K2NaAg3Sb2 (R-3m)

This crystal was derived from K3Ag3Sb2 (R-3m; itself a constructed crystal) by replacing 33.3% of the K by Rb in an ordered pattern, then replacing Rb by Na.

Structure relaxed by r2SCAN in our DFT code. Also run on that structure: the hybrid HSE06 (our DFT code). Relaxed separately: PBEsol (our DFT code).

Computing times, on virtual CPUs of a shared AMD EPYC server
Method | k-points | One run
r2SCAN (our DFT code) | 5×5×5 | 52 s on 1 CPU
PBEsol (our DFT code) | 5×5×5 | 25 s on 1 CPU
r2SCAN+D3(BJ)-ATM (our DFT code) | 5×5×5 | 54 s on 1 CPU
r2SCAN-L (VASP) | 5×5×5 | not given
HSE06 (our DFT code) | 3×3×3 | 65 s on 1 CPU
DD-RSH-CAM (our DFT code) | 3×3×3 | 73 s on 1 CPU
One run is the wall time to compute the 8-atom cell from scratch, at fixed geometry with those k-points, plus any analysis of its bands, orbitals and charges, which differs between methods. One run of DD-RSH-CAM (our DFT code) leaves out the run for its permittivity.

A machine-learned potential finds that this structure, once disturbed, distorts and gains at least 9 meV per atom. Spin-orbit coupling is left out of the properties listed below, though the crystal holds Sb.

The crystal is trigonal (R-3m). Its primitive cell in fractional coordinates:
a, b, c = 6.05, 6.05, 8.321 Å; α, β, γ = 111.32°, 111.32°, 60°
Na 0 0 0
K 0.4119 0.4119 0.2357
K 0.5881 0.5881 0.7643
Ag 0 0 0.5
Ag 0.5 0 0.5
Ag 0 0.5 0.5
Sb 0.2593 0.2593 0.7779
Sb 0.7407 0.7407 0.2221

At 0 K, r2SCAN finds a vibration that is very soft or unstable, though local-orbital PBEsol in the program SIESTA finds no imaginary vibration at the zone centre.

Property | Method and value
Band gap (eV) | r2SCAN gives 1.28, HSE06 gives 1.50, PBEsol gives 0.93
Formation energy (eV/atom) | r2SCAN gives −0.348, PBEsol gives −0.246
Volume per atom (Å³) | r2SCAN gives 29.93, PBEsol gives 28.77
Harmonic-mean electron mass (m_e) | r2SCAN gives 0.341, PBEsol gives 0.309
Harmonic-mean hole mass (m_e) | r2SCAN gives 0.73, PBEsol gives 0.57
Long-wavelength refractive index | r2SCAN gives 2.97

In r2SCAN the gap is indirect; the valence edge is mainly Sb p and Ag d; the conduction edge is mainly Na s and K s.